Relaxed point defects in K3AlIn2Te6 (I4/mcm)

Each is one defect in a periodic cell, named by the atoms that it adds and removes. Nearby atoms may have rearranged, and its site needn't be the most stable one. Unless it was free, the lattice is the bulk crystal's, which may come from another functional.

One K vacancy (Al10In20K29Te60, charge -1), relaxed in r2SCAN+rVV10:
119
Lattice="12.8834 4.2945 -10.8117 -4.2945 12.8834 -10.8117 12.8834 4.2945 10.8117" pbc="T T T"
Te 7.078 14.292 -17.898
Te 11.469 15.658 -17.896
K 8.586 17.173 -16.633
Al 8.55 12.861 -16.225
Al 12.901 17.136 -16.231
Te 10.021 14.351 -14.573
Te 5.763 15.735 -14.578
Te 11.411 10.056 -14.549
Te 7.118 11.399 -14.514
Te 1.473 14.347 -14.549
Te 14.357 15.701 -14.515
K 8.584 17.171 -12.765
K 4.299 12.892 -12.66
K 12.869 12.886 -12.653
K 8.582 8.581 -12.644
In 12.843 8.596 -12.612
In 0.011 12.915 -12.616
In 8.592 12.894 -12.641
In 12.862 17.183 -12.649
K 17.18 17.167 -12.646
Te 11.319 7.09 -10.794
Te 5.813 10.115 -10.808
Te 14.393 10.125 -10.808
Te 1.533 11.359 -10.809
Te 10.108 11.372 -10.801
Te 7.057 14.418 -10.817
Te 15.647 14.404 -10.811
Te 11.345 15.648 -10.816
Te 14.388 18.699 -10.813
Te 18.667 19.907 -10.797
In 4.297 8.582 -8.979
K 8.578 8.598 -8.967
In 12.883 8.561 -8.983
In -0.032 12.872 -8.987
K 4.278 12.878 -8.966
In 8.58 12.898 -8.981
K 12.868 12.874 -8.966
In 17.174 12.882 -8.983
K 8.588 17.175 -8.966
In 12.865 17.176 -8.986
K 17.17 17.17 -8.97
Te 10.003 5.806 -7.092
Te 5.753 7.116 -7.07
Te 14.391 7.171 -7.083
Te 2.835 10.047 -7.076
Te 11.43 10.061 -7.083
Te 7.119 11.428 -7.077
Te 15.712 11.42 -7.08
Te 1.464 14.33 -7.088
Te 18.637 14.342 -7.079
Te 10.036 14.356 -7.068
Te 5.763 15.719 -7.066
Te 14.334 15.711 -7.083
K 4.288 4.28 -5.396
Al 8.573 4.328 -5.422
K 0.002 8.58 -5.396
Al 4.294 8.585 -5.4
K 8.596 8.597 -5.402
Al 12.915 8.606 -5.416
K 17.186 8.588 -5.409
K 4.291 12.885 -5.395
Al 8.582 12.884 -5.386
K 12.871 12.885 -5.396
Al 17.175 12.88 -5.405
K 21.47 12.873 -5.397
Al 12.877 17.17 -5.391
K 17.173 17.179 -5.408
K 8.587 17.176 -5.293
Te 15.703 5.73 -3.771
Te 11.451 7.112 -3.76
Te 7.11 5.761 -3.71
Te 2.833 7.122 -3.721
Te 19.992 7.117 -3.738
Te 5.758 10.048 -3.724
Te 14.351 10.064 -3.703
Te 10.055 11.407 -3.733
Te 18.636 11.417 -3.726
Te 7.134 14.335 -3.692
Te 15.711 14.343 -3.729
Te 11.427 15.722 -3.694
K 4.286 4.294 -1.83
In 8.605 4.284 -1.838
In 21.459 8.547 -1.81
In 4.298 8.584 -1.817
K 8.61 8.583 -1.841
In 12.878 8.568 -1.829
K 17.171 8.574 -1.848
In 8.625 12.872 -1.799
K 12.88 12.886 -1.827
In 17.173 12.88 -1.822
K 8.584 17.173 -1.465
Te 2.795 1.555 0.011
Te 7.079 2.764 -0.005
Te 10.123 5.819 -0.006
Te 14.41 7.047 0.001
Te 5.822 7.058 0.011
Te 11.361 10.094 0.003
Te 19.933 10.102 -0.009
Te 7.075 11.342 0.004
Te 15.657 11.349 0.006
Te 10.146 14.377 0.022
K 4.301 4.293 1.839
In 8.604 4.286 1.822
K 8.597 8.588 1.846
In 12.885 8.568 1.83
K 17.184 8.58 1.843
In 21.494 8.595 1.822
In 8.588 12.899 1.831
K 12.897 12.866 1.849
Te 15.702 5.745 3.741
Te 7.135 5.752 3.724
Te 11.434 7.108 3.747
Te 20.002 7.136 3.725
Te 14.348 10.038 3.732
Te 10.04 11.405 3.738
Al 8.587 4.296 5.422
Al 12.891 8.58 5.426
Te 10.04 5.745 7.115
Te 14.333 7.129 7.123
